Relaxed crystal structures

Ta3Mn3N (I41md), relaxed in r2SCAN:
{"group": "I4_1md", "cell": {"a": 8.16, "c": 11.522}, "sites": [["Ta", "4a", 0, 0, 0], ["Ta", "4a", 0, 0, 0.3806], ["Ta", "16c", 0.1865, 0.1898, 0.1803], ["Mn", "8b", 0, 0.1686, 0.5961], ["Mn", "8b", 0, 0.2385, 0.813], ["Mn", "8b", 0, 0.3405, 0.0068], ["N", "8b", 0, 0.247, 0.3077]]}

Ta2Ga2N (P63/mmc), relaxed in r2SCAN:
{"group": "P6_3/mmc", "cell": {"a": 2.975, "c": 19.154}, "sites": [["Ta", "4f", "1/3", "2/3", 0.0718], ["Ga", "4f", "1/3", "2/3", 0.686], ["N", "2a", 0, 0, 0]]}

Ta2Bi2N (P-3m1), relaxed in r2SCAN:
{"group": "P-3m1", "cell": {"a": 3.39, "c": 10.545}, "sites": [["Ta", "2d", "1/3", "2/3", 0.0942], ["Bi", "2d", "2/3", "1/3", 0.3165], ["N", "1a", 0, 0, 0]]}

Ta3Au2N2 (P63/mmc), relaxed in r2SCAN:
{"group": "P6_3/mmc", "cell": {"a": 2.936, "c": 25.798}, "sites": [["Ta", "2b", 0, 0, 0.25], ["Ta", "4e", 0, 0, 0.1378], ["N", "4f", "1/3", "2/3", 0.1948], ["Au", "4f", "2/3", "1/3", 0.0469]]}

Ta3Au2N2 (P63/mmc), relaxed in r2SCAN:
{"group": "P6_3/mmc", "cell": {"a": 2.966, "c": 25.154}, "sites": [["Ta", "2c", "1/3", "2/3", 0.25], ["Ta", "4e", 0, 0, 0.1392], ["N", "4f", "2/3", "1/3", 0.1955], ["Au", "4f", "1/3", "2/3", 0.0473]]}

Li2Ta3N4 (P63/mmc), relaxed in r2SCAN:
{"group": "P6_3/mmc", "cell": {"a": 2.993, "c": 22.82}, "sites": [["Ta", "2b", 0, 0, 0.25], ["Ta", "4e", 0, 0, 0.124], ["N", "4f", "1/3", "2/3", 0.1884], ["N", "4f", "1/3", "2/3", 0.068], ["Li", "4f", "2/3", "1/3", 0.0314]]}

Li9Ta11N16 (R-3m), relaxed in r2SCAN:
{"group": "R-3m", "cell": {"a": 6.081, "c": 32.508}, "sites": [["Li", "3a", 0, 0, 0], ["Ta", "9e", 0.5, 0, 0], ["N", "6c", 0, 0, 0.2956], ["N", "18h", 0.1668, 0.8332, 0.0374], ["Ta", "6c", 0, 0, 0.4136], ["Ta", "18h", 0.8342, 0.1658, 0.0794], ["N", "6c", 0, 0, 0.2143], ["N", "18h", 0.1657, 0.8343, 0.1193], ["Li", "6c", 0, 0, 0.1449], ["Li", "18h", 0.5006, 0.4994, 0.1447]]}

Be2Ta3N4 (P63/mmc), relaxed in r2SCAN:
{"group": "P6_3/mmc", "cell": {"a": 2.928, "c": 22.6}, "sites": [["Ta", "2b", 0, 0, 0.25], ["Ta", "4e", 0, 0, 0.1224], ["N", "4f", "1/3", "2/3", 0.1864], ["N", "4f", "1/3", "2/3", 0.0492], ["Be", "4f", "2/3", "1/3", 0.0321]]}

Li7Ta11N16 (P2/m), relaxed in r2SCAN:
{"group": "P2/m", "cell": {"a": 5.21, "b": 3.03, "c": 21.163, "beta": 94.45}, "sites": [["Ta", "1a", 0, 0, 0], ["Li", "1e", 0.5, 0.5, 0], ["N", "2m", 0.3343, 0, 0.061], ["N", "2n", 0.8454, 0.5, 0.0575], ["Ta", "2m", 0.6918, 0, 0.1198], ["Ta", "2n", 0.1933, 0.5, 0.1244], ["N", "2m", 0.3885, 0, 0.1864], ["N", "2n", 0.8696, 0.5, 0.1828], ["Li", "2m", 0.0742, 0, 0.2433], ["Ta", "2n", 0.5765, 0.5, 0.2467], ["N", "2m", 0.7688, 0, 0.3015], ["N", "2n", 0.2729, 0.5, 0.304], ["Ta", "2m", 0.4532, 0, 0.3673], ["Ta", "2n", 0.9602, 0.5, 0.3646], ["N", "2m", 0.8111, 0, 0.4263], ["N", "2n", 0.3104, 0.5, 0.4275], ["Li", "2m", 0.1542, 0, 0.4665], ["Li", "2n", 0.659, 0.5, 0.4664]]}

Na2Ta3N4 (P63/mmc), relaxed in r2SCAN:
{"group": "P6_3/mmc", "cell": {"a": 3.007, "c": 29.618}, "sites": [["Ta", "2b", 0, 0, 0.25], ["Ta", "4e", 0, 0, 0.1522], ["N", "4f", "1/3", "2/3", 0.203], ["N", "4f", "1/3", "2/3", 0.1129], ["Na", "4f", "2/3", "1/3", 0.0586]]}

Li7Ta11N16 (P2/c), relaxed in r2SCAN:
{"group": "P2/c", "cell": {"a": 21.216, "b": 6.026, "c": 5.222, "beta": 94.78}, "sites": [["Ta", "2e", 0, 0.1465, 0.25], ["Li", "2e", 0, 0.6195, 0.25], ["N", "4g", 0.0583, 0.1229, 0.6033], ["N", "4g", 0.0593, 0.6301, 0.6066], ["Ta", "4g", 0.1234, 0.1231, 0.9615], ["Ta", "4g", 0.1207, 0.6229, 0.9614], ["N", "4g", 0.1845, 0.1318, 0.6501], ["N", "4g", 0.1855, 0.6222, 0.645], ["Li", "4g", 0.2433, 0.1187, 0.3331], ["Ta", "4g", 0.2463, 0.6459, 0.3336], ["N", "4g", 0.3032, 0.1276, 0.0154], ["N", "4g", 0.3019, 0.6231, 0.0184], ["Ta", "4g", 0.3652, 0.1201, 0.6977], ["Ta", "4g", 0.367, 0.6292, 0.7116], ["N", "4g", 0.427, 0.1277, 0.0571], ["N", "4g", 0.427, 0.6248, 0.0598], ["Li", "4g", 0.4667, 0.1245, 0.4061], ["Li", "4g", 0.4662, 0.6245, 0.4044]]}
